Relaxed structures from a DFT study of these cases:
- solid Cu(C7H10)(tfac) (C7H10 has SMILES C=C(C)C#CCC); molecular crystal, 2 formula units per primitive cell
- gaseous Cu(C7H10)(tfac) (C7H10 has SMILES C=C(C)C#CCC); 2 formula units per primitive cell

They can include metastable forms, forms that only their symmetry keeps from distorting, and reference structures, such as a clean host or a free molecule. Many lattices were held, and may come from another functional.

The crystal (CuC12H14O2F3), relaxed in rev-vdW-DF2 with the lattice free:
{"group": "P-1", "cell": {"a": 6.732, "b": 10.574, "c": 10.692, "alpha": 64.32, "beta": 71.66, "gamma": 71.61}, "sites": [["C", "2i", 0.0852, 0.7739, 0.0559], ["C", "2i", 0.0967, 0.3148, 0.4924], ["C", "2i", 0.169, 0.6325, 0.0301], ["C", "2i", 0.1697, 0.1891, 0.4726], ["C", "2i", 0.1801, 0.0456, 0.5943], ["C", "2i", 0.2348, 0.6386, 0.891], ["C", "2i", 0.2431, 0.1829, 0.3331], ["C", "2i", 0.3157, 0.5162, 0.852], ["C", "2i", 0.3183, 0.1232, 0.2429], ["C", "2i", 0.3817, 0.5379, 0.6971], ["C", "2i", 0.4045, 0.0082, 0.1857], ["C", "2i", 0.4193, 0.8579, 0.3032], ["Cu", "2i", 0.2643, 0.3302, 0.1441], ["F", "2i", 0.0836, 0.8929, 0.9337], ["F", "2i", 0.1192, 0.2179, 0.8659], ["F", "2i", 0.2067, 0.785, 0.1301], ["H", "2i", 0.042, 0.3165, 0.5994], ["H", "2i", 0.0822, 0.9816, 0.5903], ["H", "2i", 0.0909, 0.417, 0.4023], ["H", "2i", 0.1217, 0.0604, 0.6962], ["H", "2i", 0.2238, 0.7439, 0.8059], ["H", "2i", 0.2607, 0.8417, 0.3702], ["H", "2i", 0.2871, 0.4848, 0.6746], ["H", "2i", 0.3029, 0.0217, 0.1156], ["H", "2i", 0.3456, 0.9818, 0.5903], ["H", "2i", 0.3593, 0.6518, 0.6276], ["H", "2i", 0.4362, 0.9787, 0.8832], ["H", "2i", 0.4485, 0.5145, 0.3261], ["H", "2i", 0.4746, 0.1586, 0.6286], ["H", "2i", 0.4843, 0.7762, 0.255], ["O", "2i", 0.1667, 0.5229, 0.1465], ["O", "2i", 0.3372, 0.3864, 0.94]]}

A free molecule (12 C, 1 Cu, 3 F, 14 H and 2 O atoms), relaxed in rev-vdW-DF2:
32
pbc="F F F"
H 2.596 3.293 -1.276
H 1.224 2.649 -0.179
H -3.021 0.749 3.252
H -3.85 -2.197 1.644
H -3.88 -1.417 3.259
H -2.656 -2.666 2.862
H 3.666 1.858 -2.879
H 2.562 0.627 -3.558
H 3.758 0.157 -2.338
H 1.519 -3.892 -2.99
H 1.488 -2.22 -3.608
H 2.69 -2.692 -2.383
H -0.373 -2.631 -1.923
H 0.812 -3.097 -0.715
F -1.911 3.898 1.782
F -0.429 3.315 3.294
F -2.567 2.995 3.673
O -1.488 -1.178 1.005
O -0.559 1.548 1.145
C 1.955 2.466 -0.967
C -2.303 0.533 2.464
C -2.275 -0.779 1.931
C 2.073 1.258 -1.548
C -1.468 1.566 2.044
C 1.245 0.144 -1.165
C 0.807 -1.043 -1.193
C -3.231 -1.813 2.469
C 3.073 0.965 -2.642
C -1.603 2.947 2.709
C 1.65 -2.836 -2.712
C 0.666 -2.451 -1.599
Cu -0.17 -0.057 0.145

A free molecule (12 C, 1 Cu, 3 F, 14 H and 2 O atoms), relaxed in rev-vdW-DF2:
32
pbc="F F F"
H 2.817 -0.153 -1.242
H 3.826 0.921 -2.398
H -0.229 -3.486 2.4
H 1.945 -4.17 1.926
H 3.046 -2.773 1.71
H 2.542 -3.711 0.297
H 2.859 2.884 -3.404
H 1.66 3.683 -2.345
H 1.108 2.713 -3.722
H -3.298 3.115 0.452
H -2.358 1.745 1.104
H -1.571 3.325 0.844
H -2.718 1.505 -1.37
H -1.951 3.076 -1.661
F -2.4 -3.303 3.205
F -3.624 -2.392 1.627
F -2.884 -1.162 3.292
O 1.263 -1.409 0.262
O -1.471 -0.763 0.926
C 2.882 0.724 -1.886
C -0.172 -2.622 1.742
C 1.046 -2.385 1.061
C 1.831 1.548 -2.051
C -1.302 -1.815 1.63
C 0.573 1.318 -1.39
C -0.631 1.551 -1.08
C 2.202 -3.329 1.272
C 1.874 2.775 -2.932
C -2.555 -2.18 2.446
C -2.316 2.622 0.443
C -1.95 2.199 -0.988
Cu -0.043 -0.053 -0.17
